Relaxed surfaces of Sc5Pt2 (Ibam)

Miller indices refer to the conventional cell with roughly a = 6.6 Å, b = 13.7 Å, c = 6.3 Å. A slab's termination, or an adsorbate's site, needn't be the most stable one. Unless it was free, the lattice is the bulk crystal's, which may come from another functional.

A (121) slab with Sc18 beyond the crystal's formula (Pt24Sc78), relaxed in r2SCAN:
102
Lattice="9.1567 0 0 -0.3277 16.4731 0 0 0 28.5171" pbc="T T F"
Sc 1.463 0.961 7.228
Sc 3.275 4.026 7.684
Sc 3.256 12.919 7.707
Sc 5.424 8.253 7.788
Sc 4.57 16.34 7.813
Sc 7.904 5.711 7.961
Sc 7.732 14.089 8.004
Sc 6.324 2.976 8.318
Sc 8.304 8.908 8.602
Sc 6.079 11.234 8.644
Sc 1.629 6.528 8.979
Sc 8.067 0.604 9.092
Sc 0.655 3.358 9.222
Sc 1.343 14.977 9.189
Sc 3.139 9.95 9.296
Sc 3.264 1.712 9.507
Sc 5.263 5.842 9.598
Sc 0.55 11.814 9.558
Sc 5.153 14.204 9.888
Pt 2.966 12.629 10.289
Pt 5.684 0.418 10.42
Pt 3.142 4.518 10.382
Pt 7.66 4.474 10.407
Pt 5.457 8.863 10.387
Pt 7.422 12.803 10.437
Pt 0.882 8.685 10.538
Pt 1.063 0.539 10.743
Sc 7.586 7.069 11.247
Sc 5.562 3.026 11.274
Sc 3.203 7.57 11.324
Sc 5.141 11.432 11.502
Sc 7.687 15.322 11.507
Sc 7.935 10.144 11.567
Sc 3.095 15.946 11.606
Sc 8.468 2.145 11.922
Sc 1.093 5.268 11.889
Sc 2.327 10.599 12.281
Sc 1.369 13.562 12.288
Sc 2.774 2.641 12.534
Sc 4.759 5.513 12.874
Sc 5.726 0.602 13.244
Sc 5.319 8.697 13.164
Sc 7.697 12.641 13.244
Sc 0.701 8.224 13.309
Sc 5.011 14.031 13.3
Sc 7.592 4.578 13.464
Sc 0.941 0.168 13.584
Pt 3.076 7.105 14.23
Pt 7.625 7.191 14.153
Pt 5.266 11.262 14.227
Pt 7.449 15.343 14.232
Pt 5.426 3.061 14.287
Pt 0.725 11.297 14.285
Pt 2.908 15.378 14.29
Pt 0.876 2.975 14.364
Sc 7.561 9.998 14.933
Sc 0.909 5.588 15.053
Sc 7.801 1.942 15.208
Sc 3.163 12.609 15.217
Sc 2.775 9.564 15.274
Sc 0.477 13.999 15.273
Sc 3.183 1.47 15.353
Sc 3.742 4.654 15.643
Sc 5.727 7.525 15.983
Sc 6.804 13.078 16.229
Sc 5.846 16.041 16.236
Sc 7.408 4.899 16.628
Sc 0.033 8.022 16.595
Sc 0.566 0.023 16.95
Sc 5.078 10.693 16.911
Sc 0.486 11.318 17.01
Sc 3.032 15.207 17.016
Sc 5.299 2.596 17.193
Sc 2.939 7.141 17.243
Sc 0.915 3.097 17.27
Pt 7.439 9.627 17.774
Pt 7.619 1.482 17.979
Pt 3.044 1.303 18.13
Pt 5.359 5.649 18.136
Pt 0.841 5.692 18.11
Pt 2.817 9.749 18.097
Pt 0.752 13.837 18.081
Pt 5.208 14.011 18.228
Sc 3.02 12.435 18.629
Sc 3.238 4.325 18.919
Sc 5.238 8.454 19.01
Sc 7.624 14.826 18.959
Sc 5.363 0.217 19.221
Sc 7.846 6.809 19.296
Sc 6.83 11.663 19.328
Sc 0.434 9.563 19.425
Sc 6.872 3.639 19.538
Sc 0.197 1.259 19.915
Sc 2.094 15.406 19.873
Sc 2.177 7.19 20.199
Sc 0.442 12.551 20.514
Sc 0.597 4.456 20.556
Sc 3.077 1.914 20.729
Sc 3.604 10.3 20.704
Sc 5.226 6.141 20.833
Sc 4.918 13.721 20.81
Sc 7.038 9.206 21.289
